Relaxed crystal structures

Ca3Al (P63/mmc), relaxed in r2SCAN:
{"group": "P6_3/mmc", "cell": {"a": 7.292, "c": 5.521}, "sites": [["Ca", "6h", 0.1769, 0.3538, 0.25], ["Al", "2d", "1/3", "2/3", 0.75]]}

Zr3Ti4Al2 (P63/mmc), relaxed in r2SCAN:
{"group": "P6_3/mmc", "cell": {"a": 4.713, "c": 17.762}, "sites": [["Zr", "2a", 0, 0, 0], ["Zr", "4e", 0, 0, 0.165], ["Ti", "2c", "1/3", "2/3", 0.25], ["Ti", "2d", "1/3", "2/3", 0.75], ["Ti", "4f", "1/3", "2/3", 0.0807], ["Al", "4f", "1/3", "2/3", 0.5837]]}

Ti5NbAl3 (P63/mmc), relaxed in r2SCAN:
{"group": "P6_3/mmc", "cell": {"a": 4.572, "c": 16.448}, "sites": [["Nb", "2a", 0, 0, 0], ["Ti", "4e", 0, 0, 0.167], ["Al", "2c", "1/3", "2/3", 0.25], ["Ti", "2d", "1/3", "2/3", 0.75], ["Ti", "4f", "1/3", "2/3", 0.0792], ["Al", "4f", "1/3", "2/3", 0.5854]]}

Ti6Ga2Al (P63/mmc), relaxed in r2SCAN:
{"group": "P6_3/mmc", "cell": {"a": 4.534, "c": 16.447}, "sites": [["Ti", "2a", 0, 0, 0], ["Ti", "4e", 0, 0, 0.1688], ["Al", "2c", "1/3", "2/3", 0.25], ["Ti", "2d", "1/3", "2/3", 0.75], ["Ti", "4f", "1/3", "2/3", 0.0793], ["Ga", "4f", "1/3", "2/3", 0.5862]]}
